Relaxed point defects in Al4SiC4 (P63mc)

Each is one defect in a periodic cell, named by the atoms that it adds and removes. Nearby atoms may have rearranged, and its site needn't be the most stable one. Unless it was free, the lattice is the bulk crystal's, which may come from another functional.

One interstitial Rh atom (Al56C56RhSi14, charge +3), loosely relaxed in r2SCAN:
127
Lattice="-6.5521 -5.6743 0 -8.1901 2.8371 0 -1.638 2.8371 -21.687" pbc="T T T"
Al -9.73 -0.012 -21.677
Al -11.533 2.765 -21.678
Al -8.228 2.938 -21.678
Rh -14.75 0.947 -20.811
Al -11.512 -0.94 -19.963
Al -6.535 1.858 -19.962
Al -3.256 1.936 -19.964
Al -9.83 1.897 -19.912
C -4.919 2.839 -19.594
C -8.165 -2.815 -19.522
C -13.141 0.023 -19.526
C -9.913 0.026 -19.531
C -6.552 -0.032 -19.527
C -8.172 2.758 -19.53
C -11.407 2.904 -19.533
Al -8.292 -0.882 -19.388
Al -13.003 1.955 -19.414
Al -8.195 4.617 -19.392
Si -9.93 0.047 -17.65
Si -4.92 2.845 -17.723
Si -11.389 2.909 -17.651
Si -8.225 -2.84 -17.611
Si -13.09 -0.011 -17.611
Si -6.545 0.036 -17.614
Si -8.183 2.733 -17.65
C -14.746 -0.962 -17.133
C -11.486 -0.948 -17.095
C -8.207 -0.922 -17.133
C -13.076 1.91 -17.131
C -9.83 1.897 -17.064
C -6.53 1.887 -17.093
C -3.278 1.922 -17.091
Al -14.74 -0.957 -15.131
Al -11.471 -0.955 -15.112
Al -8.199 -0.936 -15.13
Al -4.899 -0.937 -15.13
Al -9.827 1.894 -15.096
Al -6.536 1.893 -15.112
Al -3.281 1.904 -15.111
C -8.187 -2.833 -14.213
C -13.111 0.002 -14.214
C -9.83 -0.004 -14.196
C -6.552 -0.006 -14.214
C -3.28 0.004 -14.194
C -8.187 2.839 -14.196
C -4.915 2.838 -14.186
Al -6.557 -1.894 -13.16
Al -13.115 -1.898 -13.146
Al -9.833 -1.887 -13.147
Al -11.478 0.939 -13.15
Al -8.189 0.94 -13.149
Al -4.913 0.94 -13.145
Al -9.833 3.787 -13.149
C -13.104 -1.898 -11.258
C -9.826 -1.9 -11.259
C -6.552 -1.899 -11.267
C -11.467 0.937 -11.262
C -8.189 0.938 -11.262
C -4.914 0.937 -11.258
C -1.638 0.939 -11.261
Al -8.186 -2.843 -10.896
Al -13.104 -0.006 -10.895
Al -9.826 -0.006 -10.897
Al -6.55 -0.008 -10.895
Al -3.274 -0.007 -10.894
Al -8.189 2.831 -10.897
Al -4.912 2.831 -10.897
Al -13.103 -1.897 -9.071
Al -9.826 -1.896 -9.073
Al -6.552 -1.896 -9.07
Al -11.466 0.939 -9.069
Al -8.189 0.939 -9.072
Al -4.914 0.941 -9.07
Al -1.637 0.941 -9.068
C -11.463 -2.84 -8.75
C -13.104 -0.003 -8.751
C -9.826 -0.005 -8.75
C -3.274 -0.004 -8.752
C -8.188 2.831 -8.751
C -8.187 -2.84 -8.749
C -6.551 -0.004 -8.749
Si -11.457 -2.846 -6.903
Si -8.186 -2.844 -6.899
Si -4.912 -2.841 -6.903
Si -9.822 -0.009 -6.9
Si -6.549 -0.009 -6.899
Si -3.272 -0.009 -6.904
Si -8.189 2.825 -6.903
C -13.107 -1.903 -6.314
C -9.827 -1.902 -6.296
C -6.555 -1.898 -6.296
C -11.468 0.935 -6.308
C -8.195 0.933 -6.298
C -4.916 0.936 -6.307
C -1.641 0.936 -6.307
Al -13.11 -1.893 -4.388
Al -9.818 -1.887 -4.356
Al -6.571 -1.883 -4.357
Al -3.308 -1.893 -4.376
Al -8.199 0.926 -4.357
Al -1.634 0.917 -4.375
Al -4.904 0.965 -4.375
C -4.918 -2.819 -3.352
C -3.278 0.001 -3.35
C -8.209 2.823 -3.351
C -11.448 -2.846 -3.349
C -8.171 -2.834 -3.33
C -9.84 -0.017 -3.332
C -6.566 0.017 -3.331
Al -9.744 -3.8 -2.39
Al -6.537 -3.787 -2.433
Al -11.478 -0.952 -2.429
Al -4.937 -0.863 -2.391
Al -9.887 1.831 -2.392
Al -6.551 1.908 -2.432
Al -8.189 -0.943 -2.308
C -6.486 -3.824 -0.481
C -11.542 -0.98 -0.475
C -6.556 1.979 -0.48
C -9.719 -3.794 -0.445
C -1.715 -1.029 -0.446
C -8.192 -0.937 -0.365
C -4.959 -0.834 -0.446
Al -8.314 2.768 -0.357
Al -11.348 -2.9 -0.346
Al -4.925 -2.693 -0.343
Al -3.281 0.004 -0.093

One interstitial Rh atom (Al56C56RhSi14, charge +1), loosely relaxed in r2SCAN:
127
Lattice="-6.5521 -5.6743 0 -8.1901 2.8371 0 -1.638 2.8371 -21.687" pbc="T T T"
Al -11.44 -0.965 -19.998
Al -13.067 1.863 -20
Al -9.804 1.883 -19.978
Al -6.529 1.921 -20.033
Al -3.305 1.855 -20.036
Al -8.164 4.694 -20.002
Al -8.16 -0.967 -19.849
C -8.199 -2.905 -19.646
C -13.088 -0.029 -19.626
C -9.817 -0.007 -19.6
C -6.5 0.024 -19.642
C -11.445 2.814 -19.608
C -8.168 2.813 -19.607
C -4.894 2.831 -19.612
Si -6.247 0.225 -17.859
Si -1.704 2.458 -17.864
Si -13.056 -0.082 -17.802
Si -9.954 0.082 -17.751
Si -11.428 2.819 -17.751
Si -8.147 2.776 -17.754
Si -4.883 2.866 -17.752
C -11.481 -0.938 -17.126
C -3.305 1.825 -17.131
C -13.003 1.916 -17.109
C -9.802 1.924 -17.122
C -6.476 1.938 -17.129
C -8.156 4.613 -17.118
Rh -6.931 -1.696 -16.92
C -8.543 -0.711 -16.873
Al -14.752 -0.937 -15.12
Al -11.464 -0.928 -15.132
Al -4.924 -0.948 -15.113
Al -9.83 1.889 -15.133
Al -6.543 1.886 -15.138
Al -3.27 1.879 -15.138
Al -8.232 -0.911 -14.966
C -13.109 -0.005 -14.159
C -3.285 -0.001 -14.163
C -8.194 2.833 -14.172
C -4.912 2.839 -14.188
C -8.222 -2.859 -14.116
C -9.87 0.024 -14.089
C -6.552 0.033 -14.11
Al -13.108 -1.897 -13.152
Al -9.877 -1.919 -13.116
Al -6.547 -1.906 -13.124
Al -11.47 0.944 -13.121
Al -4.926 0.947 -13.132
Al -8.2 0.995 -13.109
Al -9.855 3.778 -13.131
C -13.106 -1.904 -11.247
C -9.836 -1.903 -11.221
C -6.555 -1.904 -11.229
C -11.475 0.938 -11.22
C -8.193 0.94 -11.216
C -4.913 0.939 -11.23
C -1.64 0.93 -11.23
Al -8.194 -2.849 -10.883
Al -13.105 -0.014 -10.875
Al -9.832 -0.008 -10.883
Al -6.551 -0.008 -10.884
Al -3.277 -0.009 -10.871
Al -8.189 2.833 -10.868
Al -4.92 2.827 -10.866
Al -9.829 -1.899 -9.053
Al -6.555 -1.901 -9.054
Al -11.469 0.936 -9.055
Al -8.192 0.935 -9.056
Al -1.639 0.936 -9.051
Al -13.105 -1.9 -9.04
Al -4.915 0.935 -9.049
C -11.466 -2.846 -8.723
C -8.191 -2.846 -8.726
C -13.105 -0.009 -8.724
C -9.829 -0.008 -8.723
C -6.552 -0.009 -8.725
C -3.276 -0.008 -8.722
C -8.189 2.829 -8.724
Si -11.459 -2.852 -6.873
Si -8.184 -2.851 -6.876
Si -4.91 -2.851 -6.874
Si -9.822 -0.014 -6.876
Si -6.547 -0.015 -6.875
Si -3.271 -0.016 -6.874
Si -8.185 2.822 -6.874
C -13.104 -1.909 -6.279
C -9.828 -1.909 -6.278
C -6.553 -1.908 -6.277
C -11.467 0.928 -6.278
C -8.19 0.929 -6.278
C -4.915 0.929 -6.277
C -1.639 0.929 -6.279
Al -13.104 -1.905 -4.336
Al -9.828 -1.903 -4.337
Al -6.55 -1.911 -4.336
Al -3.273 -1.908 -4.338
Al -8.184 0.927 -4.337
Al -4.91 0.934 -4.336
Al -1.632 0.934 -4.337
C -11.459 -2.85 -3.338
C -4.906 -2.851 -3.34
C -8.18 -2.85 -3.344
C -9.821 -0.015 -3.341
C -6.544 -0.013 -3.34
C -3.266 -0.011 -3.342
C -8.182 2.824 -3.341
Al -9.805 -3.786 -2.364
Al -11.457 -0.958 -2.36
Al -8.176 -0.968 -2.363
Al -4.902 -0.959 -2.37
Al -9.814 1.877 -2.372
Al -6.544 1.882 -2.362
Al -6.537 -3.795 -2.346
C -1.63 -0.967 -0.46
C -4.898 -0.949 -0.458
C -9.8 -3.785 -0.45
C -6.527 -3.799 -0.428
C -11.453 -0.964 -0.444
C -8.172 -0.966 -0.449
C -6.541 1.879 -0.446
Al -3.259 -0.002 -0.163
Al -11.45 -2.858 -0.139
Al -8.153 -2.855 -0.088
Al -4.901 -2.847 -0.106
Al -9.809 -0.027 -0.141
Al -6.546 -0.015 -0.145
Al -8.185 2.827 -0.109

One interstitial Rh atom (Al56C56RhSi14, charge -1), loosely relaxed in r2SCAN:
127
Lattice="-6.5521 -5.6743 0 -8.1901 2.8371 0 -1.638 2.8371 -21.687" pbc="T T T"
Al -11.433 -0.959 -19.974
Al -6.54 1.918 -19.968
Al -3.306 1.872 -19.985
Al -9.841 1.886 -19.918
Al -8.191 4.69 -19.947
Al -8.18 -0.954 -19.76
Al -13.112 1.873 -19.79
C -8.207 -2.884 -19.613
C -13.092 -0.052 -19.605
C -9.833 -0.001 -19.588
C -6.546 0.037 -19.586
C -11.471 2.835 -19.595
C -8.197 2.804 -19.614
C -4.903 2.842 -19.599
Si -8.249 -3.153 -17.792
Si -13.049 -0.287 -17.78
Si -9.835 0.09 -17.704
Si -6.528 0.302 -17.718
Si -8.216 2.769 -17.741
Si -11.498 2.884 -17.708
Si -4.88 2.871 -17.725
C -11.4 -0.951 -17.114
C -9.894 1.93 -17.142
C -3.299 1.893 -17.117
C -6.51 2.058 -17.137
C -8.233 4.481 -17.133
C -4.924 -0.505 -17.043
C -8.167 -0.371 -17.019
Rh -6.584 -1.951 -16.941
Al -14.758 -0.896 -15.158
Al -8.135 -0.902 -15.159
Al -4.956 -0.914 -15.15
Al -9.812 1.884 -15.172
Al -6.559 1.882 -15.172
Al -11.452 -0.935 -15.14
Al -3.276 1.877 -15.147
C -8.194 2.834 -14.162
C -4.91 2.836 -14.178
C -8.215 -2.843 -14.119
C -13.086 -0.007 -14.131
C -9.838 0.004 -14.147
C -6.548 0.042 -14.083
C -3.268 0.003 -14.149
Al -13.109 -1.902 -13.178
Al -9.825 -1.894 -13.173
Al -6.557 -1.886 -13.164
Al -11.465 0.95 -13.169
Al -8.194 0.96 -13.156
Al -4.922 0.956 -13.158
Al -9.84 3.771 -13.165
C -13.104 -1.905 -11.256
C -9.83 -1.897 -11.251
C -6.552 -1.901 -11.249
C -11.468 0.941 -11.247
C -8.194 0.938 -11.24
C -4.909 0.942 -11.242
C -1.634 0.935 -11.244
Al -8.191 -2.846 -10.919
Al -13.101 -0.011 -10.921
Al -9.831 -0.006 -10.913
Al -6.549 -0.005 -10.92
Al -3.272 -0.006 -10.908
Al -8.188 2.829 -10.906
Al -4.911 2.833 -10.908
Al -13.103 -1.899 -9.076
Al -9.827 -1.897 -9.08
Al -6.551 -1.898 -9.084
Al -11.468 0.939 -9.082
Al -8.19 0.937 -9.082
Al -4.913 0.94 -9.081
Al -1.636 0.939 -9.079
C -11.463 -2.842 -8.734
C -8.188 -2.842 -8.735
C -13.103 -0.007 -8.736
C -9.828 -0.006 -8.734
C -6.549 -0.006 -8.736
C -3.274 -0.005 -8.733
C -8.187 2.831 -8.733
Si -11.462 -2.849 -6.881
Si -8.184 -2.848 -6.882
Si -4.911 -2.848 -6.882
Si -9.823 -0.012 -6.882
Si -6.547 -0.011 -6.883
Si -3.271 -0.014 -6.881
Si -8.185 2.826 -6.881
C -13.106 -1.905 -6.277
C -9.831 -1.906 -6.279
C -6.555 -1.903 -6.278
C -11.469 0.93 -6.279
C -8.192 0.932 -6.279
C -4.915 0.932 -6.276
C -1.641 0.932 -6.277
Al -13.108 -1.904 -4.324
Al -9.836 -1.899 -4.327
Al -6.558 -1.903 -4.325
Al -3.281 -1.904 -4.327
Al -8.19 0.933 -4.326
Al -4.917 0.936 -4.322
Al -1.641 0.935 -4.324
C -4.915 -2.844 -3.351
C -11.466 -2.848 -3.343
C -8.191 -2.845 -3.35
C -9.83 -0.009 -3.348
C -6.553 -0.01 -3.341
C -3.275 -0.009 -3.342
C -8.189 2.824 -3.344
Al -9.816 -3.78 -2.336
Al -6.542 -3.787 -2.332
Al -11.472 -0.952 -2.329
Al -8.194 -0.957 -2.335
Al -4.913 -0.96 -2.337
Al -9.821 1.876 -2.339
Al -6.548 1.885 -2.329
C -9.811 -3.777 -0.432
C -6.54 -3.79 -0.433
C -11.482 -0.958 -0.429
C -8.203 -0.955 -0.434
C -1.64 -0.961 -0.435
C -4.914 -0.948 -0.435
C -6.552 1.883 -0.422
Al -11.463 -2.837 -0.07
Al -8.155 -2.844 -0.051
Al -9.853 -0.03 -0.057
Al -6.568 -0.019 -0.081
Al -3.276 0.001 -0.112
Al -8.194 2.844 -0.065
Al -4.917 -2.85 -0.021

One interstitial Rh atom (Al56C56RhSi14, atomic moments summing to 0.6 μB), loosely relaxed in r2SCAN:
127
Lattice="-6.5521 -5.6743 0 -8.1901 2.8371 0 -1.638 2.8371 -21.687" pbc="T T T"
Al -11.44 -0.953 -19.961
Al -6.537 1.915 -19.981
Al -3.312 1.868 -19.996
Al -13.096 1.887 -19.914
Al -9.825 1.893 -19.934
Al -8.171 4.704 -19.935
Al -8.18 -0.964 -19.828
C -8.211 -2.897 -19.599
C -13.087 -0.016 -19.603
C -9.824 0.003 -19.582
C -6.537 0.024 -19.61
C -11.463 2.832 -19.593
C -8.181 2.814 -19.601
C -4.905 2.843 -19.591
Si -13.018 -0.074 -17.773
Si -6.494 0.219 -17.778
Si -1.724 2.457 -17.797
Si -9.853 0.123 -17.713
Si -11.473 2.844 -17.72
Si -8.177 2.789 -17.736
Si -4.893 2.871 -17.727
C -11.413 -0.922 -17.111
C -4.84 -0.826 -17.087
C -3.334 1.842 -17.104
C -9.846 1.96 -17.126
C -6.493 1.984 -17.116
C -8.141 4.542 -17.113
C -8.204 -0.374 -17.004
Rh -6.812 -1.889 -16.873
Al -14.76 -0.929 -15.12
Al -11.461 -0.932 -15.132
Al -8.188 -0.897 -15.095
Al -4.93 -0.933 -15.116
Al -9.822 1.897 -15.148
Al -6.554 1.89 -15.14
Al -3.276 1.882 -15.125
C -8.197 2.834 -14.153
C -4.915 2.842 -14.169
C -8.229 -2.854 -14.1
C -13.094 -0.007 -14.138
C -9.842 0.01 -14.134
C -6.543 0.04 -14.091
C -3.279 0.002 -14.144
Al -13.107 -1.896 -13.152
Al -9.844 -1.903 -13.138
Al -6.561 -1.89 -13.142
Al -11.465 0.946 -13.141
Al -8.194 0.971 -13.127
Al -4.926 0.954 -13.132
Al -9.853 3.773 -13.131
C -13.106 -1.902 -11.239
C -9.833 -1.896 -11.228
C -6.554 -1.9 -11.234
C -11.47 0.941 -11.23
C -8.193 0.94 -11.222
C -4.911 0.943 -11.223
C -1.638 0.934 -11.222
Al -8.193 -2.845 -10.891
Al -13.104 -0.008 -10.889
Al -9.831 -0.005 -10.884
Al -6.55 -0.005 -10.889
Al -3.276 -0.006 -10.876
Al -8.189 2.832 -10.876
Al -4.915 2.834 -10.875
Al -9.828 -1.896 -9.055
Al -6.555 -1.897 -9.058
Al -11.469 0.939 -9.056
Al -8.191 0.939 -9.056
Al -4.915 0.941 -9.053
Al -1.639 0.94 -9.054
Al -13.106 -1.896 -9.048
C -11.466 -2.84 -8.717
C -8.19 -2.841 -8.719
C -13.106 -0.004 -8.72
C -9.829 -0.004 -8.717
C -6.551 -0.005 -8.719
C -3.276 -0.005 -8.716
C -8.189 2.833 -8.717
Si -11.462 -2.847 -6.864
Si -8.186 -2.846 -6.866
Si -4.912 -2.846 -6.866
Si -9.823 -0.01 -6.866
Si -6.548 -0.011 -6.866
Si -3.272 -0.011 -6.865
Si -8.186 2.828 -6.865
C -13.107 -1.903 -6.265
C -9.832 -1.904 -6.266
C -6.555 -1.903 -6.265
C -11.469 0.932 -6.267
C -8.192 0.935 -6.266
C -4.917 0.934 -6.265
C -1.641 0.934 -6.266
Al -13.108 -1.9 -4.316
Al -9.834 -1.896 -4.318
Al -6.555 -1.903 -4.317
Al -3.279 -1.901 -4.319
Al -8.189 0.936 -4.318
Al -4.916 0.939 -4.316
Al -1.64 0.939 -4.318
C -11.465 -2.843 -3.328
C -8.187 -2.843 -3.333
C -4.914 -2.843 -3.33
C -9.828 -0.008 -3.331
C -6.551 -0.006 -3.329
C -3.273 -0.005 -3.33
C -8.188 2.829 -3.329
Al -9.814 -3.777 -2.335
Al -6.544 -3.79 -2.325
Al -8.184 -0.956 -2.335
Al -4.911 -0.952 -2.338
Al -11.467 -0.949 -2.33
Al -9.821 1.881 -2.341
Al -6.546 1.888 -2.329
C -9.811 -3.774 -0.427
C -6.542 -3.797 -0.414
C -11.471 -0.951 -0.421
C -8.187 -0.953 -0.429
C -1.641 -0.958 -0.433
C -4.909 -0.944 -0.431
C -6.545 1.887 -0.417
Al -11.459 -2.839 -0.083
Al -8.162 -2.842 -0.058
Al -4.919 -2.842 -0.057
Al -9.829 -0.021 -0.087
Al -6.557 -0.008 -0.086
Al -3.273 0.009 -0.118
Al -8.19 2.828 -0.075

One interstitial Rh atom (Al56C56RhSi14, charge +2, atomic moments summing to 0.8 μB), loosely relaxed in r2SCAN:
127
Lattice="-6.5521 -5.6743 0 -8.1901 2.8371 0 -1.638 2.8371 -21.687" pbc="T T T"
Al -11.466 -0.954 -19.91
Al -8.187 -0.953 -19.919
Al -13.104 1.884 -19.926
Al -9.83 1.883 -19.923
Al -6.552 1.88 -19.925
Al -3.277 1.88 -19.92
Al -8.19 4.72 -19.915
C -8.193 -2.847 -19.587
C -13.106 -0.007 -19.588
C -9.826 -0.009 -19.587
C -6.55 -0.011 -19.583
C -11.468 2.825 -19.583
C -8.191 2.824 -19.592
C -4.916 2.824 -19.587
Si -8.192 -2.852 -17.739
Si -13.107 -0.009 -17.737
Si -9.83 -0.013 -17.737
Si -6.549 -0.016 -17.731
Si -11.474 2.821 -17.732
Si -8.195 2.822 -17.746
Si -4.917 2.819 -17.74
C -14.742 -0.965 -17.153
C -11.458 -0.961 -17.151
C -8.181 -0.957 -17.131
C -13.1 1.878 -17.11
C -9.825 1.881 -17.131
C -6.55 1.878 -17.126
C -3.273 1.875 -17.131
Al -14.724 -1.04 -15.224
Al -11.491 -1.003 -15.224
Al -8.187 -0.983 -15.193
Al -3.261 1.849 -15.193
Al -9.785 1.853 -15.191
Al -6.556 1.882 -15.184
Al -4.908 -0.975 -15.148
C -8.232 -2.91 -14.209
C -13.118 -0.11 -14.227
C -9.78 -0.061 -14.21
C -8.187 2.798 -14.167
C -4.901 2.871 -14.208
C -6.54 -0.027 -14.114
C -3.266 -0.043 -14.135
Al -6.744 -2.125 -13.214
Al -13.136 -1.884 -13.165
Al -9.817 -1.904 -13.176
Al -11.259 0.76 -13.219
Al -9.836 3.718 -13.158
Al -8.163 0.919 -13.148
Al -4.922 1.283 -13.116
Rh -4.925 -0.9 -12.552
C -9.822 -1.862 -11.251
C -6.495 -1.852 -11.269
C -11.524 0.999 -11.277
C -13.096 -1.903 -11.243
C -8.229 0.968 -11.228
C -4.913 0.985 -11.177
C -1.61 0.996 -11.239
Al -8.186 2.857 -10.855
Al -11.455 -2.787 -10.809
Al -8.174 -2.792 -10.845
Al -13.1 -0.06 -10.764
Al -9.859 0.031 -10.84
Al -6.611 0.062 -10.774
Al -3.215 0.07 -10.777
Al -13.106 -1.902 -8.95
Al -9.82 -1.864 -8.993
Al -8.22 0.979 -8.985
Al -4.915 0.974 -8.974
Al -1.613 0.988 -8.979
Al -6.535 -1.856 -8.914
Al -11.483 0.983 -8.897
C -11.451 -2.81 -8.701
C -8.177 -2.795 -8.72
C -13.104 0.005 -8.697
C -9.847 0.025 -8.721
C -6.563 0.038 -8.7
C -3.264 0.041 -8.701
C -8.194 2.858 -8.694
Si -11.455 -2.819 -6.828
Si -8.187 -2.812 -6.833
Si -4.913 -2.831 -6.817
Si -9.827 0.014 -6.833
Si -6.555 0.03 -6.824
Si -3.27 0.033 -6.824
Si -8.192 2.852 -6.827
C -13.106 -1.881 -6.263
C -9.828 -1.873 -6.267
C -6.555 -1.874 -6.273
C -11.471 0.963 -6.277
C -8.201 0.96 -6.264
C -4.919 0.965 -6.265
C -1.642 0.969 -6.265
Al -13.108 -1.885 -4.292
Al -9.831 -1.881 -4.293
Al -6.557 -1.882 -4.296
Al -3.281 -1.881 -4.298
Al -8.199 0.954 -4.292
Al -4.92 0.956 -4.292
Al -1.643 0.959 -4.293
C -11.467 -2.828 -3.344
C -8.19 -2.827 -3.344
C -4.915 -2.828 -3.348
C -9.831 0.01 -3.345
C -6.554 0.008 -3.345
C -3.277 0.009 -3.346
C -8.192 2.846 -3.344
Al -9.826 -3.774 -2.315
Al -6.548 -3.775 -2.316
Al -11.461 -0.938 -2.318
Al -8.187 -0.94 -2.316
Al -4.91 -0.939 -2.317
Al -1.636 -0.937 -2.316
Al -6.551 1.898 -2.315
C -9.828 -3.784 -0.415
C -6.551 -3.784 -0.416
C -11.466 -0.947 -0.417
C -8.191 -0.948 -0.416
C -4.913 -0.947 -0.417
C -1.639 -0.947 -0.415
C -6.552 1.889 -0.415
Al -11.468 -2.841 -0.06
Al -8.191 -2.841 -0.06
Al -4.915 -2.841 -0.065
Al -9.83 -0.003 -0.064
Al -6.554 -0.004 -0.062
Al -3.277 -0.002 -0.06
Al -8.192 2.834 -0.06
